Relaxed structures from a DFT study of the reaction SnCl4(g) → SnCl3* + Cl* (dissociative adsorption; the two halves go to the two atoms of one dimer) at whichever two nearby dimer atoms give the lowest path (bare Si and bare Si) on clean Si(001)-2×1

They can include metastable forms and reference structures, such as a clean host or a free molecule. Learned potentials proposed many of the starting structures, and made any amorphous part.

A slab (Cl4H32Si112Sn), relaxed in r2SCAN+rVV10 with the first 64 atoms held:
149
Lattice="15.3748 0 0 0 15.3748 0 0 0 27.5" pbc="T T F"
H 1.922 0.789 6
H 5.766 0.789 6
H 9.609 0.789 6
H 13.453 0.789 6
H 1.922 3.055 6
H 5.766 3.055 6
H 9.609 3.055 6
H 13.453 3.055 6
H 1.922 4.633 6
H 5.766 4.633 6
H 9.609 4.633 6
H 13.453 4.633 6
H 1.922 6.899 6
H 5.766 6.899 6
H 9.609 6.899 6
H 13.453 6.899 6
H 1.922 8.476 6
H 5.766 8.476 6
H 9.609 8.476 6
H 13.453 8.476 6
H 1.922 10.742 6
H 5.766 10.742 6
H 9.609 10.742 6
H 13.453 10.742 6
H 1.922 12.32 6
H 5.766 12.32 6
H 9.609 12.32 6
H 13.453 12.32 6
H 1.922 14.586 6
H 5.766 14.586 6
H 9.609 14.586 6
H 13.453 14.586 6
Si 1.922 1.922 6.968
Si 5.766 1.922 6.968
Si 9.609 1.922 6.968
Si 13.453 1.922 6.968
Si 1.922 5.766 6.968
Si 5.766 5.766 6.968
Si 9.609 5.766 6.968
Si 13.453 5.766 6.968
Si 1.922 9.609 6.968
Si 5.766 9.609 6.968
Si 9.609 9.609 6.968
Si 13.453 9.609 6.968
Si 1.922 13.453 6.968
Si 5.766 13.453 6.968
Si 9.609 13.453 6.968
Si 13.453 13.453 6.968
Si 0 1.922 8.327
Si 3.844 1.922 8.327
Si 7.687 1.922 8.327
Si 11.531 1.922 8.327
Si 0 5.766 8.327
Si 3.844 5.766 8.327
Si 7.687 5.766 8.327
Si 11.531 5.766 8.327
Si 0 9.609 8.327
Si 3.844 9.609 8.327
Si 7.687 9.609 8.327
Si 11.531 9.609 8.327
Si 0 13.453 8.327
Si 3.844 13.453 8.327
Si 7.687 13.453 8.327
Si 11.531 13.453 8.327
Si 3.861 0.003 9.682
Si 7.618 0.003 9.68
Si 11.544 0.003 9.684
Si 15.32 0.005 9.674
Si 3.913 3.843 9.684
Si 7.682 3.842 9.696
Si 11.591 3.841 9.69
Si 15.356 3.842 9.692
Si 3.866 7.687 9.686
Si 7.636 7.692 9.694
Si 11.549 7.689 9.687
Si 15.32 7.685 9.679
Si 3.902 11.53 9.681
Si 7.647 11.525 9.673
Si 11.581 11.531 9.678
Si 15.362 11.529 9.679
Si 1.894 0.007 10.938
Si 9.572 0.021 10.936
Si 1.956 3.844 10.941
Si 1.897 7.689 10.941
Si 1.95 11.535 10.943
Si 9.612 11.532 10.916
Si 9.647 3.832 10.972
Si 9.595 7.696 10.968
Si 5.732 0.002 11.141
Si 13.435 0.019 11.121
Si 5.799 3.838 11.149
Si 5.741 7.685 11.147
Si 13.432 7.67 11.132
Si 5.781 11.531 11.144
Si 13.477 11.529 11.119
Si 13.475 3.833 11.154
Si 9.521 13.453 12.206
Si 1.925 1.924 12.27
Si 9.621 1.912 12.314
Si 1.927 5.766 12.266
Si 9.617 5.767 12.29
Si 1.923 9.611 12.268
Si 9.579 9.64 12.277
Si 1.914 13.462 12.262
Si 13.493 9.602 12.519
Si 5.754 13.456 12.546
Si 13.488 13.462 12.496
Si 5.779 1.915 12.561
Si 13.444 1.911 12.574
Si 5.769 5.762 12.556
Si 13.455 5.759 12.559
Si 5.756 9.606 12.556
Si 11.397 13.485 13.601
Si 0.108 1.807 13.807
Si 7.794 1.771 13.838
Si 3.743 2.025 13.803
Si 11.415 1.957 13.847
Si 11.436 5.623 13.833
Si 3.739 5.663 13.807
Si 7.798 5.843 13.813
Si 0.113 5.867 13.801
Si 0.117 9.498 13.806
Si 7.791 9.534 13.805
Si 11.467 9.594 13.758
Si 3.729 9.722 13.813
Si 3.725 13.345 13.799
Si 0.108 13.567 13.796
Si 7.782 13.565 13.785
Si 2.848 -0.001 14.537
Si 0.995 3.836 14.538
Si 2.844 7.69 14.541
Si 8.674 3.801 14.551
Si 10.495 7.622 14.564
Si 0.966 11.537 14.556
Si 10.69 11.57 14.748
Si 10.622 15.326 14.839
Si 8.292 11.557 14.912
Si 8.283 7.689 15.238
Si 3.218 3.842 15.257
Si 10.896 3.803 15.261
Si 0.618 7.681 15.266
Si 3.201 11.539 15.275
Si 8.261 15.332 15.322
Si 0.624 15.371 15.269
Cl 11.669 14.9 16.828
Cl 7.779 11.575 16.926
Sn 11.728 12.311 17.032
Cl 14.072 12.075 17.085
Cl 11.128 12.228 19.271

A slab (Cl4H32Si112Sn), relaxed in r2SCAN+rVV10 with the first 64 atoms held:
149
Lattice="15.3748 0 0 0 15.3748 0 0 0 27.5" pbc="T T F"
H 1.922 0.789 6
H 5.766 0.789 6
H 9.609 0.789 6
H 13.453 0.789 6
H 1.922 3.055 6
H 5.766 3.055 6
H 9.609 3.055 6
H 13.453 3.055 6
H 1.922 4.633 6
H 5.766 4.633 6
H 9.609 4.633 6
H 13.453 4.633 6
H 1.922 6.899 6
H 5.766 6.899 6
H 9.609 6.899 6
H 13.453 6.899 6
H 1.922 8.476 6
H 5.766 8.476 6
H 9.609 8.476 6
H 13.453 8.476 6
H 1.922 10.742 6
H 5.766 10.742 6
H 9.609 10.742 6
H 13.453 10.742 6
H 1.922 12.32 6
H 5.766 12.32 6
H 9.609 12.32 6
H 13.453 12.32 6
H 1.922 14.586 6
H 5.766 14.586 6
H 9.609 14.586 6
H 13.453 14.586 6
Si 1.922 1.922 6.968
Si 5.766 1.922 6.968
Si 9.609 1.922 6.968
Si 13.453 1.922 6.968
Si 1.922 5.766 6.968
Si 5.766 5.766 6.968
Si 9.609 5.766 6.968
Si 13.453 5.766 6.968
Si 1.922 9.609 6.968
Si 5.766 9.609 6.968
Si 9.609 9.609 6.968
Si 13.453 9.609 6.968
Si 1.922 13.453 6.968
Si 5.766 13.453 6.968
Si 9.609 13.453 6.968
Si 13.453 13.453 6.968
Si 0 1.922 8.327
Si 3.844 1.922 8.327
Si 7.687 1.922 8.327
Si 11.531 1.922 8.327
Si 0 5.766 8.327
Si 3.844 5.766 8.327
Si 7.687 5.766 8.327
Si 11.531 5.766 8.327
Si 0 9.609 8.327
Si 3.844 9.609 8.327
Si 7.687 9.609 8.327
Si 11.531 9.609 8.327
Si 0 13.453 8.327
Si 3.844 13.453 8.327
Si 7.687 13.453 8.327
Si 11.531 13.453 8.327
Si 3.864 0 9.681
Si 7.629 -0.001 9.688
Si 11.553 0.001 9.688
Si 15.325 0.001 9.677
Si 3.893 3.842 9.682
Si 7.669 3.849 9.697
Si 11.589 3.848 9.691
Si 15.354 3.842 9.685
Si 3.851 7.687 9.683
Si 7.621 7.688 9.683
Si 11.557 7.685 9.683
Si 15.323 7.685 9.676
Si 3.892 11.532 9.68
Si 7.651 11.53 9.68
Si 11.6 11.532 9.676
Si 15.372 11.529 9.688
Si 1.939 3.842 10.946
Si 9.586 7.696 10.935
Si 9.634 11.55 10.911
Si 1.902 15.366 10.939
Si 9.586 0.007 10.953
Si 9.64 3.867 10.969
Si 1.89 7.685 10.951
Si 1.954 11.507 10.966
Si 5.738 -0.002 11.141
Si 13.44 0.009 11.129
Si 5.78 3.84 11.14
Si 13.477 3.844 11.148
Si 5.729 7.686 11.135
Si 13.439 7.673 11.129
Si 5.771 11.534 11.137
Si 13.487 11.527 11.132
Si 9.602 9.634 12.223
Si 1.916 1.912 12.26
Si 9.606 1.934 12.286
Si 1.907 5.757 12.263
Si 9.589 5.808 12.311
Si 1.94 9.59 12.301
Si 1.935 13.446 12.268
Si 9.586 13.447 12.262
Si 5.703 5.762 12.542
Si 5.715 9.608 12.537
Si 13.513 9.593 12.523
Si 13.503 13.459 12.522
Si 5.748 1.919 12.551
Si 13.468 1.919 12.556
Si 13.472 5.765 12.559
Si 5.755 13.455 12.55
Si 7.784 9.582 13.699
Si 11.457 9.624 13.71
Si 11.461 13.432 13.732
Si 0.119 1.81 13.808
Si 7.777 1.817 13.809
Si 3.721 2.023 13.802
Si 11.436 2.03 13.81
Si 3.675 5.69 13.784
Si 11.444 5.655 13.839
Si 0.114 5.888 13.823
Si 7.722 5.851 13.797
Si 0.126 9.465 13.833
Si 3.714 9.632 13.843
Si 3.739 13.332 13.816
Si 0.135 13.548 13.807
Si 7.795 13.538 13.785
Si 10.503 0.028 14.539
Si 0.994 3.851 14.526
Si 0.998 11.502 14.539
Si 2.849 15.363 14.54
Si 8.653 3.845 14.555
Si 10.554 7.659 14.59
Si 3.001 7.638 14.931
Si 8.393 11.541 14.88
Si 10.794 11.523 14.931
Si 8.242 7.742 15.138
Si 3.211 3.853 15.231
Si 3.226 11.499 15.248
Si 8.294 15.361 15.247
Si 10.883 3.837 15.258
Si 0.602 7.671 15.333
Si 0.627 15.367 15.269
Sn 6.208 9.033 16.714
Cl 3.877 7.41 16.903
Cl 7.848 11.505 16.93
Cl 11.503 11.492 16.875
Cl 6.756 8.487 18.956

A slab (Cl4H32Si112Sn), relaxed in r2SCAN+rVV10 with the first 64 atoms held:
149
Lattice="15.3748 0 0 0 15.3748 0 0 0 27.5" pbc="T T F"
H 1.922 0.789 6
H 5.766 0.789 6
H 9.609 0.789 6
H 13.453 0.789 6
H 1.922 3.055 6
H 5.766 3.055 6
H 9.609 3.055 6
H 13.453 3.055 6
H 1.922 4.633 6
H 5.766 4.633 6
H 9.609 4.633 6
H 13.453 4.633 6
H 1.922 6.899 6
H 5.766 6.899 6
H 9.609 6.899 6
H 13.453 6.899 6
H 1.922 8.476 6
H 5.766 8.476 6
H 9.609 8.476 6
H 13.453 8.476 6
H 1.922 10.742 6
H 5.766 10.742 6
H 9.609 10.742 6
H 13.453 10.742 6
H 1.922 12.32 6
H 5.766 12.32 6
H 9.609 12.32 6
H 13.453 12.32 6
H 1.922 14.586 6
H 5.766 14.586 6
H 9.609 14.586 6
H 13.453 14.586 6
Si 1.922 1.922 6.968
Si 5.766 1.922 6.968
Si 9.609 1.922 6.968
Si 13.453 1.922 6.968
Si 1.922 5.766 6.968
Si 5.766 5.766 6.968
Si 9.609 5.766 6.968
Si 13.453 5.766 6.968
Si 1.922 9.609 6.968
Si 5.766 9.609 6.968
Si 9.609 9.609 6.968
Si 13.453 9.609 6.968
Si 1.922 13.453 6.968
Si 5.766 13.453 6.968
Si 9.609 13.453 6.968
Si 13.453 13.453 6.968
Si 0 1.922 8.327
Si 3.844 1.922 8.327
Si 7.687 1.922 8.327
Si 11.531 1.922 8.327
Si 0 5.766 8.327
Si 3.844 5.766 8.327
Si 7.687 5.766 8.327
Si 11.531 5.766 8.327
Si 0 9.609 8.327
Si 3.844 9.609 8.327
Si 7.687 9.609 8.327
Si 11.531 9.609 8.327
Si 0 13.453 8.327
Si 3.844 13.453 8.327
Si 7.687 13.453 8.327
Si 11.531 13.453 8.327
Si 3.859 0 9.686
Si 7.621 0 9.684
Si 11.542 0 9.689
Si 15.308 0 9.682
Si 3.9 3.842 9.679
Si 7.671 3.843 9.687
Si 11.591 3.844 9.687
Si 15.356 3.842 9.685
Si 3.856 7.687 9.684
Si 7.628 7.688 9.678
Si 11.565 7.686 9.676
Si 15.317 7.688 9.683
Si 3.9 11.533 9.679
Si 7.672 11.532 9.687
Si 11.594 11.532 9.685
Si 15.36 11.532 9.686
Si 9.572 0 10.949
Si 1.949 3.842 10.942
Si 1.893 7.687 10.949
Si 9.595 7.686 10.916
Si 1.952 11.527 10.947
Si 9.64 11.534 10.949
Si 1.888 15.373 10.939
Si 9.636 3.844 10.953
Si 5.737 0 11.146
Si 13.42 0 11.144
Si 5.786 3.835 11.133
Si 13.481 3.843 11.143
Si 5.739 7.688 11.132
Si 13.434 7.687 11.143
Si 5.786 11.541 11.132
Si 13.483 11.532 11.143
Si 9.655 9.596 12.241
Si 1.921 1.918 12.266
Si 9.607 1.921 12.284
Si 1.925 5.761 12.271
Si 9.647 5.781 12.253
Si 1.93 9.608 12.281
Si 1.921 13.453 12.268
Si 9.608 13.454 12.285
Si 5.733 5.761 12.529
Si 5.735 9.617 12.529
Si 5.76 1.923 12.558
Si 13.453 1.92 12.554
Si 13.461 5.763 12.552
Si 13.463 9.612 12.551
Si 5.761 13.452 12.558
Si 13.453 13.454 12.553
Si 7.782 5.778 13.729
Si 7.793 9.602 13.709
Si 0.108 1.813 13.802
Si 7.786 1.806 13.821
Si 3.731 2.028 13.807
Si 11.427 2.023 13.815
Si 3.729 5.657 13.814
Si 11.424 5.693 13.789
Si 0.111 5.875 13.807
Si 0.111 9.496 13.81
Si 3.737 9.72 13.828
Si 11.425 9.686 13.784
Si 3.732 13.348 13.809
Si 11.429 13.352 13.817
Si 0.107 13.56 13.803
Si 7.786 13.568 13.822
Si 2.846 0.001 14.543
Si 0.993 3.843 14.533
Si 8.723 3.807 14.549
Si 0.99 11.53 14.535
Si 10.54 -0.001 14.563
Si 2.865 7.687 14.569
Si 8.723 11.567 14.55
Si 8.517 7.694 14.87
Si 10.921 7.691 14.94
Si 10.934 3.863 15.243
Si 10.937 11.511 15.245
Si 0.618 -0.001 15.265
Si 8.307 0 15.278
Si 3.214 3.841 15.267
Si 0.63 7.685 15.278
Si 3.209 11.539 15.272
Cl 11.57 7.696 16.906
Cl 5.556 6.143 17.029
Sn 7.22 7.812 17.089
Cl 5.968 9.809 17.056
Cl 8.146 7.685 19.21

A slab (Cl4H32Si112Sn), relaxed in r2SCAN+rVV10 with the first 64 atoms held:
149
Lattice="15.3748 0 0 0 15.3748 0 0 0 27.5" pbc="T T F"
H 1.922 0.789 6
H 5.766 0.789 6
H 9.609 0.789 6
H 13.453 0.789 6
H 1.922 3.055 6
H 5.766 3.055 6
H 9.609 3.055 6
H 13.453 3.055 6
H 1.922 4.633 6
H 5.766 4.633 6
H 9.609 4.633 6
H 13.453 4.633 6
H 1.922 6.899 6
H 5.766 6.899 6
H 9.609 6.899 6
H 13.453 6.899 6
H 1.922 8.476 6
H 5.766 8.476 6
H 9.609 8.476 6
H 13.453 8.476 6
H 1.922 10.742 6
H 5.766 10.742 6
H 9.609 10.742 6
H 13.453 10.742 6
H 1.922 12.32 6
H 5.766 12.32 6
H 9.609 12.32 6
H 13.453 12.32 6
H 1.922 14.586 6
H 5.766 14.586 6
H 9.609 14.586 6
H 13.453 14.586 6
Si 1.922 1.922 6.968
Si 5.766 1.922 6.968
Si 9.609 1.922 6.968
Si 13.453 1.922 6.968
Si 1.922 5.766 6.968
Si 5.766 5.766 6.968
Si 9.609 5.766 6.968
Si 13.453 5.766 6.968
Si 1.922 9.609 6.968
Si 5.766 9.609 6.968
Si 9.609 9.609 6.968
Si 13.453 9.609 6.968
Si 1.922 13.453 6.968
Si 5.766 13.453 6.968
Si 9.609 13.453 6.968
Si 13.453 13.453 6.968
Si 0 1.922 8.327
Si 3.844 1.922 8.327
Si 7.687 1.922 8.327
Si 11.531 1.922 8.327
Si 0 5.766 8.327
Si 3.844 5.766 8.327
Si 7.687 5.766 8.327
Si 11.531 5.766 8.327
Si 0 9.609 8.327
Si 3.844 9.609 8.327
Si 7.687 9.609 8.327
Si 11.531 9.609 8.327
Si 0 13.453 8.327
Si 3.844 13.453 8.327
Si 7.687 13.453 8.327
Si 11.531 13.453 8.327
Si 3.866 0.001 9.676
Si 15.332 0.005 9.67
Si 3.891 3.843 9.684
Si 7.667 3.843 9.694
Si 11.583 3.847 9.696
Si 15.347 3.843 9.689
Si 3.852 7.686 9.682
Si 7.626 7.694 9.687
Si 11.562 7.687 9.685
Si 15.328 7.685 9.675
Si 3.889 11.532 9.679
Si 7.648 11.531 9.678
Si 11.596 11.532 9.679
Si 15.372 11.528 9.688
Si 7.634 15.368 9.69
Si 11.557 15.373 9.687
Si 1.935 3.844 10.947
Si 9.596 7.678 10.941
Si 9.626 11.531 10.915
Si 1.905 15.37 10.935
Si 9.595 0 10.962
Si 9.629 3.858 10.971
Si 1.892 7.684 10.952
Si 1.952 11.506 10.969
Si 5.737 0.005 11.136
Si 13.45 0.027 11.118
Si 5.78 3.846 11.138
Si 5.729 7.684 11.131
Si 13.448 7.665 11.127
Si 5.767 11.532 11.134
Si 13.485 11.524 11.131
Si 13.47 3.859 11.158
Si 9.601 9.63 12.243
Si 1.919 1.912 12.258
Si 9.6 1.924 12.301
Si 1.907 5.758 12.269
Si 9.605 5.784 12.305
Si 1.947 9.589 12.306
Si 9.558 13.419 12.277
Si 1.935 13.451 12.261
Si 5.747 1.922 12.547
Si 5.719 5.765 12.542
Si 5.713 9.606 12.529
Si 13.529 9.587 12.519
Si 5.736 13.462 12.537
Si 13.541 13.474 12.494
Si 13.473 1.928 12.557
Si 13.451 5.776 12.584
Si 11.486 9.517 13.722
Si 7.77 9.555 13.698
Si 11.522 13.529 13.724
Si 0.125 1.817 13.806
Si 7.769 1.831 13.814
Si 3.723 2.026 13.803
Si 11.445 2.058 13.821
Si 3.686 5.693 13.775
Si 11.392 5.749 13.822
Si 0.11 5.896 13.829
Si 7.74 5.869 13.791
Si 0.134 9.456 13.84
Si 3.722 9.634 13.846
Si 3.73 13.34 13.813
Si 0.146 13.56 13.808
Si 7.754 13.557 13.798
Si 10.459 0.076 14.531
Si 1.001 3.862 14.523
Si 8.657 3.862 14.548
Si 0.997 11.502 14.528
Si 10.669 11.537 14.452
Si 2.849 15.372 14.549
Si 8.335 11.539 14.845
Si 3.029 7.637 14.937
Si 10.707 7.687 15.024
Si 8.276 7.744 15.139
Si 3.22 3.859 15.225
Si 10.877 3.888 15.21
Si 3.218 11.505 15.239
Si 0.626 0.002 15.276
Si 0.626 7.669 15.343
Si 8.258 15.372 15.258
Sn 6.338 8.966 16.775
Cl 3.942 7.398 16.886
Cl 11.552 7.795 16.912
Cl 8.128 11.458 16.945
Cl 6.951 8.269 18.963
